Relaxed structures: Fm-3m Rh(111) on R-3m Ba3P2O8(0001)

4 cells of Rh(111) on 1 of Ba3P2O8(0001), with [01-1] along [1-210]; the film is strained by +3.9% and +3.9% in the plane and −2.0% along its normal. The learned potential PET-MAD placed the film on the substrate, for up to three pairs of terminations. DFT then relaxed up to 6 Å on each side of the interface, with the rest of the substrate held and the rest of the film rigid, and the same atoms of each slab alone.

The interface (Ba9O24P6Rh24), relaxed in r2SCAN+rVV10:
63
Lattice="5.575 0 0 -2.7875 4.8281 0 0 0 46.08" pbc="T T F"
Ba -2.787 4.827 7.014
O 2.78 0.162 7.441
O 1.535 2.341 7.448
O 4.044 2.331 7.449
P 2.786 1.609 7.984
O 2.785 1.602 9.527
Ba 0.001 3.222 9.485
O -2.787 4.827 9.539
P 0 0 11.079
O 0 1.455 11.601
O -1.528 4.101 11.601
O 1.528 4.101 11.601
Ba 2.787 1.609 12.141
Ba 0 3.219 13.867
O 1.26 0.727 14.407
O 4.315 0.727 14.407
O 2.788 3.373 14.407
P 0 0 14.937
O 0 0 16.471
Ba 2.787 1.609 16.488
O 0 3.219 16.504
P 0 3.219 18.038
O -1.26 2.491 18.568
O 1.26 2.491 18.568
O 0 4.673 18.568
Ba 0 0 19.108
Ba 2.787 1.609 20.834
O 0 1.756 21.339
O -1.267 3.951 21.356
O 1.267 3.951 21.351
P 0.001 3.216 21.856
O 0.005 3.2 23.389
Ba -0.005 0.016 23.524
O 2.796 1.584 23.554
P 2.787 1.61 25.101
O 1.524 0.888 25.632
O 4.046 0.888 25.644
O 2.785 3.072 25.608
Ba 0 3.224 25.892
Rh 4.179 0.814 28.447
Rh 1.395 0.813 28.451
Rh 2.788 3.228 28.456
Rh 0.005 3.225 28.616
Rh 2.767 1.629 30.549
Rh -0.019 1.585 30.599
Rh -1.441 4.061 30.597
Rh 1.412 4.065 30.6
Rh -0.007 0.013 32.727
Rh 2.779 0.016 32.697
Rh 1.384 2.428 32.697
Rh 4.17 2.426 32.697
Rh 1.378 0.823 34.874
Rh 4.165 0.823 34.874
Rh -0.016 3.237 34.874
Rh 2.771 3.237 34.874
Rh -0.015 1.622 36.999
Rh 2.773 1.622 36.999
Rh -1.409 4.036 36.999
Rh 1.379 4.036 36.999
Rh 2.774 0.016 39.072
Rh 5.562 0.016 39.072
Rh 1.381 2.43 39.072
Rh 4.168 2.43 39.072

The strained slab of Fm-3m Rh(111) alone (Rh24), relaxed in r2SCAN+rVV10:
24
Lattice="5.575 0 0 -2.7875 4.8281 0 0 0 24" pbc="T T F"
Rh 1.386 0.816 6.722
Rh 4.174 0.817 6.722
Rh -0.008 3.23 6.721
Rh 2.781 3.229 6.721
Rh -0.011 1.623 8.794
Rh 2.777 1.622 8.795
Rh -1.405 4.037 8.794
Rh 1.383 4.037 8.793
Rh 2.779 0.013 10.917
Rh 5.566 0.014 10.917
Rh 1.385 2.428 10.917
Rh 4.172 2.428 10.917
Rh 1.386 0.819 13.081
Rh 4.173 0.819 13.081
Rh -0.008 3.233 13.081
Rh 2.779 3.233 13.081
Rh -0.007 1.618 15.206
Rh 2.781 1.618 15.206
Rh -1.401 4.032 15.206
Rh 1.387 4.032 15.206
Rh -0.005 0.012 17.279
Rh 2.782 0.012 17.279
Rh -1.399 2.426 17.279
Rh 1.389 2.426 17.279
